Monoclinic Fr2CsI3Cl6 from first principles

This crystal was modelled from FrICl2 (R-3m; itself a constructed crystal) by replacing 33.3% of the Fr by Cs in an ordered pattern.

Method
The geometry is from r2SCAN (our DFT code, 500 eV cutoff) under symmetry constraints. Values from the hybrid HSE06 (VASP) and PBEsol (our DFT code) follow a separate relaxation.

Computing times, on virtual CPUs of a shared Intel Xeon server
Method | k-points | One run
r2SCAN (our DFT code) | 4×3×4 | 2.3 min on 4 CPUs
PBEsol (our DFT code) | 4×3×4 | 3.3 min on 2 CPUs
MS0 (VASP) | 4×3×4 | not given
r2SCAN+D4 (our DFT code) | 4×3×4 | 3.4 min on 2 CPUs
DD-RSH-CAM (VASP) | 2×2×2 | not given
HSE06 (VASP) | 3×2×3 | not given
One run is the wall time to compute the 12-atom cell from scratch, at fixed geometry with those k-points, plus any analysis of its bands, orbitals and charges, which differs between methods. One run of DD-RSH-CAM (VASP) leaves out the run for its permittivity. Semilocal runs correct the energies, forces and stresses of HSE06 (VASP) for a coarse k-mesh, and a single run's time leaves them out.

Spin-orbit coupling is left out of the properties listed below, though the crystal holds I. The formation energy's elemental references include the I2 molecule. The HSE06 k-mesh is coarse, which can put its gap about 0.05 eV off.

Properties
Band gap (eV): r2SCAN gives 2.55, HSE06 gives 3.55, PBEsol gives 2.15
Formation energy (eV/atom): r2SCAN gives −1.364, HSE06 gives −1.187, PBEsol gives −1.246
Volume per atom (Å³): r2SCAN gives 37.13, HSE06 gives 38.65, PBEsol gives 35.11
Mean static permittivity: r2SCAN gives 7.5, PBEsol gives 8.5

In r2SCAN the gap is nearly direct in this ordered cell; the valence edge is mainly I p and Cl p; the conduction edge is mainly I p and Cl p. The hybrid DD-RSH-CAM in the program VASP disagrees on the band gap, giving 4.82 eV.

Stability
At 0 K, r2SCAN finds no imaginary vibration at the zone centre.

Structure
The crystal is monoclinic (C2/m). Its primitive cell in fractional coordinates:
a, b, c = 6.414, 8.499, 9.121 Å; α, β, γ = 74.26°, 110.59°, 90°
Cl 0.8041 0.9002 0.6082
Cl 0.1352 0.5734 0.2705
Cl 0.4703 0.2314 0.9406
Cl 0.5297 0.7686 0.0594
Cl 0.8648 0.4266 0.7295
Cl 0.1959 0.0998 0.3918
I 0.667 0.8342 0.3339
I 0 0.5 0
I 0.333 0.1658 0.6661
Cs 0 0 0
Fr 0.3336 0.6656 0.6672
Fr 0.6664 0.3344 0.3328